Relaxed structures: I4/mcm Zr2Si(001) on Pm-3m NbO(100)

2 cells of Zr2Si(001) on 5 of NbO(100), with [1-10] along [012]; the film is strained by +0.5% and +0.5% in the plane and −0.2% along its normal. The learned potential PET-MAD placed the film on the substrate, for up to three pairs of terminations. DFT then relaxed up to 6 Å on each side of the interface, with the rest of the substrate held and the rest of the film rigid, and the same atoms of each slab alone.

The interface (45 Nb, 45 O, 20 Si and 40 Zr atoms), relaxed in r2SCAN+rVV10:
150
Lattice="4.2084 8.4168 0 -8.4168 4.2084 0 0 0 38.4" pbc="T T F"
O -4.215 2.11 6.894
O -0.007 2.11 6.894
O -6.321 4.214 6.893
O -2.112 4.214 6.893
O 2.096 4.214 6.893
O -4.215 6.318 6.894
O -0.007 6.318 6.894
O -2.112 8.422 6.893
O 2.096 8.422 6.893
O -4.215 10.527 6.894
Nb -2.105 2.116 7.023
Nb -6.314 6.325 7.023
Nb -2.105 6.325 7.023
Nb 2.103 6.325 7.023
Nb -2.105 10.533 7.023
Nb -4.213 2.11 8.915
Nb -0.005 2.11 8.915
Nb -6.315 4.202 8.915
Nb -2.107 4.202 8.915
Nb 2.101 4.202 8.915
Nb -4.213 6.319 8.915
Nb -0.005 6.319 8.915
Nb -2.107 8.41 8.915
Nb 2.101 8.41 8.915
Nb -4.213 10.527 8.915
O -0.004 0.006 9.084
O -4.212 4.214 9.084
O -0.004 4.214 9.084
O -4.212 8.423 9.084
O -0.004 8.423 9.084
O -4.213 2.107 11.109
O -0.005 2.107 11.109
O -6.324 4.215 11.109
O -2.115 4.215 11.109
O 2.093 4.215 11.109
O -4.213 6.315 11.109
O -0.005 6.315 11.109
O -2.115 8.424 11.109
O 2.093 8.424 11.109
O -4.213 10.524 11.109
Nb -2.107 2.11 11.181
Nb -6.316 6.318 11.181
Nb -2.107 6.318 11.181
Nb 2.101 6.318 11.181
Nb -2.107 10.526 11.181
Nb -4.214 2.109 13.202
Nb -0.007 2.109 13.209
Nb -6.318 4.214 13.201
O -4.214 4.213 13.25
Nb -2.11 4.209 13.202
Nb 2.098 4.217 13.216
Nb -4.213 6.318 13.202
Nb -0.002 6.318 13.216
Nb -2.11 8.42 13.208
Nb 2.099 8.417 13.216
Nb -4.22 10.526 13.216
O -0.009 0.006 13.251
O -0.002 4.212 13.251
O -4.213 8.425 13.251
O -0.007 8.418 13.252
Nb -2.095 2.124 15.312
O -0.006 2.108 15.341
O -6.353 4.202 15.271
O -2.076 4.224 15.271
O 2.099 4.217 15.296
Nb -6.333 6.303 15.314
Nb -2.124 6.333 15.313
O -0.001 6.316 15.296
O -4.225 6.351 15.272
O -2.11 8.422 15.341
O 2.097 8.417 15.295
O -4.218 10.526 15.295
Nb -2.095 10.511 15.315
O 0.005 10.49 15.272
Nb 2.098 6.317 15.395
O -4.214 4.213 16.97
O -0.015 0.014 17.394
Nb -2.095 4.176 17.422
O 0.003 4.204 17.394
Nb -6.333 4.25 17.421
Nb -4.176 6.332 17.421
Nb -0.164 6.312 17.41
Nb -6.314 8.262 17.41
O -4.205 8.431 17.394
O -0.015 8.412 17.394
Nb 2.094 8.579 17.41
Nb -4.057 10.531 17.409
Nb -0.044 10.511 17.421
Nb -0.006 2.109 17.573
Nb -2.11 8.422 17.573
Si 2.098 6.317 18.751
Si -4.214 4.213 19.005
Zr 0.285 4.519 19.796
Zr 0.3 8.13 19.796
Zr 3.912 8.115 19.796
Zr -4.52 8.712 19.796
Zr -2.407 2.393 19.856
Zr -6.021 6.032 19.856
Zr -2.394 6.02 19.856
Zr -1.825 10.823 19.856
Si -0.006 2.108 21.193
Si 2.099 6.317 21.206
Si -2.11 8.421 21.193
Si -4.214 4.213 21.342
Zr 1.825 3.824 22.545
Zr -0.394 6.591 22.544
Zr 2.373 8.81 22.544
Zr -3.825 10.251 22.544
Zr -1.699 3.938 22.567
Zr -6.728 4.487 22.567
Zr -3.94 6.728 22.567
Zr -0.28 10.115 22.567
Si -0.006 2.109 23.856
Si -4.214 4.213 23.882
Si 2.099 6.317 23.86
Si -2.11 8.421 23.856
Zr -2.504 2.389 25.157
Zr 0.275 4.607 25.156
Zr -2.387 5.921 25.154
Zr -5.926 6.037 25.156
Zr 3.925 8.025 25.154
Zr 0.387 8.142 25.156
Zr -4.608 8.702 25.157
Zr -1.829 10.92 25.156
Si -4.214 4.214 26.45
Si 2.099 6.318 26.45
Si -0.006 2.11 26.489
Si -2.11 8.422 26.489
Zr 1.82 3.824 27.81
Zr -1.721 3.935 27.808
Zr -6.708 4.495 27.813
Zr -0.396 6.6 27.813
Zr -3.934 6.708 27.808
Zr 2.379 8.812 27.808
Zr -0.284 10.136 27.81
Zr -3.825 10.247 27.808
Si -0.005 2.111 29.128
Si -4.212 4.213 29.069
Si 2.1 6.318 29.069
Si -2.109 8.423 29.128
Zr -2.496 2.429 30.346
Zr 0.313 4.603 30.349
Zr -2.429 5.929 30.348
Zr -5.928 5.997 30.35
Zr 3.883 8.033 30.348
Zr 0.384 8.101 30.35
Zr -4.6 8.742 30.346
Zr -1.791 10.916 30.349
Si -4.21 4.214 31.514
Si 2.103 6.318 31.514

The strained slab of I4/mcm Zr2Si(001) alone (20 Si and 40 Zr atoms), relaxed in r2SCAN+rVV10:
60
Lattice="4.2084 8.4168 0 -8.4168 4.2084 0 0 0 25.92" pbc="T T F"
Si -4.212 4.215 6.575
Si 2.1 6.319 6.575
Zr -2.488 2.423 7.755
Zr 0.308 4.597 7.756
Zr -2.418 5.937 7.756
Zr -5.933 6.009 7.755
Zr 3.894 8.041 7.756
Zr 0.38 8.113 7.755
Zr -4.593 8.735 7.755
Zr -1.797 10.909 7.756
Si -0.003 2.111 8.956
Si -4.211 4.215 9.015
Si 2.101 6.319 9.015
Si -2.107 8.423 8.956
Zr 1.817 3.83 10.293
Zr -1.722 3.93 10.293
Zr -6.7 4.5 10.293
Zr -0.387 6.604 10.293
Zr -3.927 6.704 10.293
Zr 2.386 8.808 10.293
Zr -0.287 10.143 10.293
Zr -3.826 10.243 10.293
Si -0.003 2.111 11.647
Si -2.107 8.423 11.647
Si -4.211 4.215 11.651
Si 2.101 6.319 11.651
Zr -2.501 2.391 12.964
Zr 0.278 4.609 12.963
Zr -2.385 5.923 12.961
Zr -5.923 6.039 12.963
Zr 3.928 8.027 12.961
Zr 0.39 8.143 12.963
Zr -4.605 8.704 12.964
Zr -1.826 10.921 12.963
Si -0.004 2.111 14.296
Si -4.211 4.215 14.256
Si 2.101 6.319 14.256
Si -2.108 8.424 14.296
Zr 1.823 3.826 15.617
Zr -1.718 3.936 15.614
Zr -6.706 4.497 15.619
Zr -0.393 6.601 15.619
Zr -3.932 6.709 15.615
Zr 2.381 8.814 15.615
Zr -0.282 10.138 15.617
Zr -3.822 10.249 15.614
Si -0.002 2.112 16.935
Si -4.21 4.215 16.875
Si 2.103 6.319 16.875
Si -2.106 8.425 16.935
Zr -2.493 2.431 18.153
Zr 0.316 4.605 18.155
Zr -2.427 5.93 18.154
Zr -5.926 5.998 18.156
Zr 3.886 8.035 18.154
Zr 0.387 8.102 18.156
Zr -4.597 8.744 18.153
Zr -1.788 10.917 18.155
Si -4.207 4.216 19.32
Si 2.105 6.32 19.32

The interface (45 Nb, 45 O, 20 Si and 40 Zr atoms), relaxed in r2SCAN+rVV10:
150
Lattice="4.2084 8.4168 0 -8.4168 4.2084 0 0 0 38.4" pbc="T T F"
O -4.215 2.11 6.962
O -0.007 2.11 6.962
O -6.321 4.214 6.961
O -2.112 4.214 6.961
O 2.096 4.214 6.961
O -4.215 6.318 6.962
O -0.007 6.318 6.962
O -2.112 8.422 6.961
O 2.096 8.422 6.961
O -4.215 10.527 6.962
Nb -2.105 2.116 7.091
Nb -6.314 6.325 7.091
Nb -2.105 6.325 7.091
Nb 2.103 6.325 7.091
Nb -2.105 10.533 7.091
Nb -4.213 2.11 8.984
Nb -0.005 2.11 8.984
Nb -6.315 4.202 8.984
Nb -2.107 4.202 8.984
Nb 2.101 4.202 8.984
Nb -4.213 6.319 8.984
Nb -0.005 6.319 8.984
Nb -2.107 8.41 8.984
Nb 2.101 8.41 8.984
Nb -4.213 10.527 8.984
O -0.004 0.006 9.153
O -4.212 4.214 9.153
O -0.004 4.214 9.153
O -4.212 8.423 9.153
O -0.004 8.423 9.153
O -4.213 2.107 11.178
Nb -2.107 2.11 11.249
O -0.005 2.107 11.178
O -6.324 4.215 11.177
O -2.115 4.215 11.177
O 2.093 4.215 11.177
Nb -6.316 6.318 11.249
O -4.213 6.315 11.178
Nb -2.107 6.318 11.249
O -0.005 6.315 11.178
Nb 2.101 6.318 11.249
O -2.115 8.424 11.177
O 2.093 8.424 11.177
O -4.213 10.524 11.178
Nb -2.107 10.526 11.249
O -0.008 0.008 13.322
Nb -4.218 2.108 13.283
Nb -0.007 2.11 13.297
Nb -6.321 4.215 13.282
O -4.214 4.213 13.33
Nb -2.108 4.208 13.282
O -0.004 4.211 13.322
Nb 2.1 4.199 13.268
Nb -4.212 6.319 13.282
Nb -0.019 6.317 13.267
O -4.212 8.424 13.321
Nb -2.11 8.42 13.295
O -0.009 8.42 13.322
Nb 2.096 8.432 13.268
Nb -4.202 10.527 13.267
O 2.103 4.222 15.334
O 0.002 6.31 15.334
O 2.093 8.414 15.335
O -4.222 10.531 15.334
Nb -2.095 2.12 15.4
O -0.006 2.109 15.429
O -6.343 4.208 15.36
O -2.085 4.219 15.359
Nb -6.333 6.308 15.4
O -4.22 6.341 15.36
Nb -2.12 6.333 15.403
Nb 2.098 6.318 15.415
O -2.11 8.422 15.428
Nb -2.1 10.512 15.402
O 0 10.5 15.36
O -4.215 4.213 17.207
Nb -0.081 6.318 17.449
Nb -4.14 10.527 17.45
Nb -4.242 2.146 17.525
Nb -6.283 4.239 17.525
Nb -2.147 4.188 17.524
O 0.004 4.213 17.46
Nb -4.186 6.282 17.524
Nb -6.319 8.345 17.451
O -4.215 8.433 17.459
O -0.006 8.411 17.459
O 4.192 8.424 17.46
Nb 2.098 8.494 17.451
Nb -0.007 2.109 17.682
Nb -2.111 8.421 17.676
Zr -2.379 2.335 19.832
Zr 0.296 4.571 19.807
Zr -6.05 6.093 19.832
Zr -2.335 6.051 19.832
Zr 0.351 8.12 19.807
Zr 3.901 8.064 19.808
Zr -4.57 8.724 19.807
Zr -1.885 10.793 19.832
Si -4.214 4.213 20.948
Si -0.006 2.109 21.125
Si -2.11 8.422 21.13
Si 2.099 6.318 21.197
Zr 1.826 3.821 22.475
Zr -1.736 3.944 22.451
Zr -6.692 4.484 22.451
Zr -0.398 6.591 22.475
Zr -3.944 6.692 22.451
Zr 2.371 8.815 22.475
Zr -0.275 10.152 22.451
Zr -3.821 10.253 22.475
Si -0.005 2.11 23.776
Si -4.214 4.214 23.77
Si 2.099 6.318 23.766
Si -2.109 8.422 23.776
Zr -2.49 2.384 25.085
Zr 0.266 4.596 25.083
Zr -2.383 5.938 25.084
Zr -5.935 6.043 25.085
Zr 3.929 8.042 25.084
Zr 0.377 8.147 25.085
Zr -4.594 8.696 25.085
Zr -1.839 10.909 25.083
Si -0.005 2.11 26.409
Si -4.213 4.214 26.398
Si 2.099 6.318 26.398
Si -2.109 8.422 26.409
Zr 1.83 3.824 27.735
Zr -1.718 3.945 27.735
Zr -6.706 4.482 27.738
Zr -0.394 6.586 27.738
Zr -3.947 6.71 27.736
Zr 2.366 8.814 27.736
Zr -0.274 10.137 27.735
Zr -3.823 10.258 27.735
Si -0.006 2.111 29.01
Si -4.213 4.214 29.011
Si 2.1 6.318 29.011
Si -2.11 8.424 29.01
Zr -2.462 2.456 30.359
Zr 0.336 4.569 30.358
Zr -5.964 5.973 30.355
Zr -2.454 5.964 30.356
Zr 0.349 8.077 30.355
Zr 3.859 8.068 30.356
Zr -4.566 8.769 30.359
Zr -1.768 10.881 30.358
Si -0.006 2.112 31.45
Si -2.11 8.425 31.45
Si -4.213 4.214 31.45
Si 2.099 6.319 31.45

The strained slab of I4/mcm Zr2Si(001) alone (20 Si and 40 Zr atoms), relaxed in r2SCAN+rVV10:
60
Lattice="4.2084 8.4168 0 -8.4168 4.2084 0 0 0 25.6" pbc="T T F"
Zr -2.489 2.389 7.009
Zr 0.281 4.594 7.01
Zr -2.388 5.929 7.01
Zr -5.927 6.032 7.01
Zr 3.925 8.033 7.009
Zr 0.385 8.136 7.011
Zr -4.593 8.701 7.008
Zr -1.823 10.907 7.009
Si -0.001 2.105 8.203
Si -4.209 4.209 8.2
Si 2.104 6.313 8.2
Si -2.105 8.418 8.203
Zr 1.819 3.826 9.533
Zr -1.722 3.925 9.534
Zr -6.696 4.494 9.534
Zr -0.384 6.599 9.534
Zr -3.924 6.697 9.534
Zr 2.388 8.801 9.534
Zr -0.285 10.139 9.533
Zr -3.826 10.237 9.534
Si 0 2.105 10.877
Si -4.209 4.209 10.884
Si 2.104 6.313 10.884
Si -2.105 8.418 10.877
Zr -2.486 2.379 12.202
Zr 0.27 4.591 12.199
Zr -2.379 5.933 12.201
Zr -5.931 6.039 12.201
Zr 3.934 8.037 12.201
Zr 0.382 8.143 12.201
Zr -4.59 8.692 12.202
Zr -1.834 10.904 12.199
Si -0.001 2.105 13.525
Si -4.209 4.209 13.514
Si 2.104 6.313 13.514
Si -2.105 8.418 13.525
Zr 1.834 3.819 14.851
Zr -1.714 3.94 14.851
Zr -6.702 4.477 14.855
Zr -0.389 6.582 14.855
Zr -3.942 6.705 14.853
Zr 2.37 8.809 14.853
Zr -0.27 10.132 14.851
Zr -3.818 10.253 14.851
Si -0.001 2.107 16.127
Si -4.208 4.21 16.127
Si 2.104 6.314 16.127
Si -2.105 8.419 16.127
Zr -2.457 2.452 17.475
Zr 0.34 4.564 17.474
Zr -5.959 5.968 17.471
Zr -2.449 5.96 17.472
Zr 0.354 8.072 17.471
Zr 3.864 8.064 17.472
Zr -4.561 8.764 17.475
Zr -1.764 10.877 17.474
Si -0.001 2.108 18.566
Si -4.209 4.21 18.567
Si 2.104 6.314 18.567
Si -2.106 8.42 18.566

The interface (45 Nb, 45 O, 20 Si and 40 Zr atoms), relaxed in r2SCAN+rVV10:
150
Lattice="4.2084 8.4168 0 -8.4168 4.2084 0 0 0 38.4" pbc="T T F"
O -4.215 2.11 7.276
O -0.007 2.11 7.276
O -6.321 4.214 7.275
O -2.112 4.214 7.275
O 2.096 4.214 7.275
O -4.215 6.318 7.276
O -0.007 6.318 7.276
O -2.112 8.422 7.275
O 2.096 8.422 7.275
O -4.215 10.527 7.276
Nb -2.105 2.116 7.405
Nb -6.314 6.325 7.405
Nb -2.105 6.325 7.405
Nb 2.103 6.325 7.405
Nb -2.105 10.533 7.405
Nb -4.213 2.11 9.297
Nb -0.005 2.11 9.297
Nb -6.315 4.202 9.298
Nb -2.107 4.202 9.298
Nb 2.101 4.202 9.298
Nb -4.213 6.319 9.297
Nb -0.005 6.319 9.297
Nb -2.107 8.41 9.298
Nb 2.101 8.41 9.298
Nb -4.213 10.527 9.297
O -0.004 0.006 9.467
O -4.212 4.214 9.467
O -0.004 4.214 9.467
O -4.212 8.423 9.467
O -0.004 8.423 9.467
O -4.213 2.107 11.492
O -0.005 2.107 11.492
O -6.324 4.215 11.491
O -2.115 4.215 11.491
O 2.093 4.215 11.491
O -4.213 6.315 11.492
O -0.005 6.315 11.492
O -2.115 8.424 11.491
O 2.093 8.424 11.491
O -4.213 10.524 11.492
Nb -2.107 2.11 11.563
Nb -6.316 6.318 11.563
Nb -2.107 6.318 11.563
Nb 2.101 6.318 11.563
Nb -2.107 10.526 11.563
Nb 0.002 2.103 13.604
Nb -6.324 4.208 13.632
O -4.217 4.213 13.622
Nb -2.105 4.204 13.575
O 0 4.206 13.622
Nb -4.218 6.314 13.557
Nb -0.006 6.311 13.587
Nb -6.316 8.4 13.61
O -4.217 8.421 13.624
Nb -2.115 8.44 13.606
O -0.012 8.419 13.624
Nb 2.091 8.421 13.555
O 4.202 8.418 13.621
Nb -4.209 10.524 13.605
Nb -0.024 10.526 13.617
O -2.093 4.218 15.645
O -4.203 6.328 15.59
O 2.111 8.403 15.567
O -4.213 2.129 15.711
Nb -2.125 2.123 15.671
O -0.011 2.082 15.714
Nb -6.338 6.324 15.742
Nb -2.047 6.324 15.663
O 0.014 6.291 15.702
Nb 2.083 6.255 15.727
O -2.152 8.438 15.694
O -4.21 10.523 15.698
O -6.35 4.226 15.756
O -6.305 8.4 15.752
Nb -2.094 10.568 15.752
O -0.011 8.438 17.352
O -4.217 4.158 17.462
O -0.038 4.25 17.535
Nb -3.993 6.324 17.631
Nb 2.203 8.436 17.599
Nb -2.211 4.188 17.792
O -4.224 8.435 17.819
Nb -2.033 8.435 17.848
Nb -4.354 10.497 17.801
Nb -0.096 2.118 17.926
O -8.363 4.214 17.885
Nb -0.024 6.415 17.91
Nb -6.235 4.401 18.008
Nb -6.373 8.257 18.032
Nb 0 10.475 18.002
Si -2.301 10.555 19.408
Si -0.277 4.275 19.564
Si -5.068 6.169 19.724
Si 1.249 8.427 19.767
Zr -2.247 5.993 20.425
Zr -4.223 8.683 20.408
Zr -4.32 12.307 20.367
Zr -2.122 2.461 20.456
Zr 1.502 5.923 20.616
Zr 1.148 2.408 20.812
Zr -4.892 3.769 20.802
Zr -0.982 8.686 20.866
Si -0.485 4.278 22.015
Si -2.624 10.563 21.981
Si -4.669 6.319 22.055
Si 1.661 8.426 22.062
Zr -0.757 1.74 23.326
Zr -2.95 4.498 23.326
Zr -6.528 4.597 23.331
Zr -0.2 6.716 23.331
Zr -2.87 8.048 23.321
Zr -6.391 8.167 23.328
Zr -0.098 10.267 23.326
Zr -5.057 10.8 23.299
Si -0.476 4.224 24.629
Si -4.684 6.328 24.618
Si 1.629 8.432 24.618
Si -2.58 10.537 24.629
Zr -2.309 2.502 25.941
Zr -4.958 3.844 25.942
Zr 1.355 5.948 25.942
Zr -2.198 6.053 25.942
Zr -7.169 6.602 25.943
Zr -0.856 8.706 25.943
Zr -4.414 8.815 25.941
Zr -4.302 12.366 25.942
Si -0.474 4.224 27.271
Si -4.683 6.328 27.278
Si 1.63 8.432 27.278
Si -2.579 10.537 27.271
Zr -0.768 1.743 28.616
Zr -2.956 4.518 28.619
Zr -6.496 4.604 28.619
Zr -0.183 6.708 28.619
Zr -6.409 8.139 28.617
Zr -2.872 8.056 28.616
Zr -0.096 10.243 28.617
Zr -5.061 10.831 28.619
Si -0.475 4.225 29.898
Si -4.683 6.33 29.897
Si 1.63 8.434 29.897
Si -2.579 10.537 29.898
Zr -2.316 2.512 31.106
Zr -4.959 3.832 31.108
Zr 1.354 5.936 31.108
Zr -2.187 6.063 31.107
Zr -7.175 6.601 31.11
Zr -0.863 8.705 31.11
Zr -4.42 8.825 31.106
Zr -4.291 12.375 31.107

The strained slab of I4/mcm Zr2Si(001) alone (20 Si and 40 Zr atoms), relaxed in r2SCAN+rVV10:
60
Lattice="4.2084 8.4168 0 -8.4168 4.2084 0 0 0 25.6" pbc="T T F"
Si -0.488 4.122 7.038
Si -4.697 6.226 7.038
Si 1.616 8.331 7.038
Si -2.592 10.434 7.038
Zr -2.267 2.381 8.14
Zr -5.022 3.758 8.139
Zr -2.229 5.901 8.139
Zr 1.291 5.863 8.139
Zr -7.165 6.551 8.14
Zr -4.371 8.694 8.14
Zr -0.852 8.655 8.14
Zr -4.333 12.214 8.139
Si -0.488 4.122 9.46
Si -4.697 6.226 9.46
Si 1.616 8.33 9.46
Si -2.592 10.435 9.46
Zr -0.757 1.627 10.747
Zr -2.983 4.391 10.748
Zr -6.532 4.513 10.748
Zr -0.219 6.617 10.748
Zr -2.861 7.94 10.747
Zr -6.41 8.061 10.747
Zr -0.098 10.165 10.747
Zr -5.087 10.704 10.748
Si -0.488 4.122 12.083
Si -4.696 6.226 12.072
Si 1.617 8.33 12.072
Si -2.592 10.434 12.083
Zr -2.322 2.4 13.395
Zr -4.97 3.741 13.396
Zr 1.342 5.845 13.396
Zr -2.21 5.951 13.397
Zr -7.181 6.5 13.398
Zr -0.869 8.604 13.398
Zr -4.426 8.712 13.395
Zr -4.314 12.264 13.397
Si -0.487 4.122 14.725
Si -4.695 6.226 14.732
Si 1.617 8.33 14.732
Si -2.591 10.434 14.725
Zr -0.78 1.641 16.07
Zr -2.969 4.416 16.074
Zr -6.508 4.502 16.073
Zr -0.195 6.606 16.073
Zr -6.421 8.036 16.071
Zr -2.884 7.954 16.07
Zr -0.108 10.141 16.071
Zr -5.073 10.728 16.074
Si -0.487 4.122 17.352
Si -4.695 6.227 17.351
Si 1.617 8.331 17.351
Si -2.591 10.435 17.352
Zr -2.328 2.41 18.56
Zr -4.971 3.73 18.562
Zr 1.342 5.834 18.562
Zr -2.199 5.961 18.561
Zr -7.188 6.499 18.564
Zr -0.875 8.603 18.564
Zr -4.432 8.722 18.56
Zr -4.303 12.273 18.561
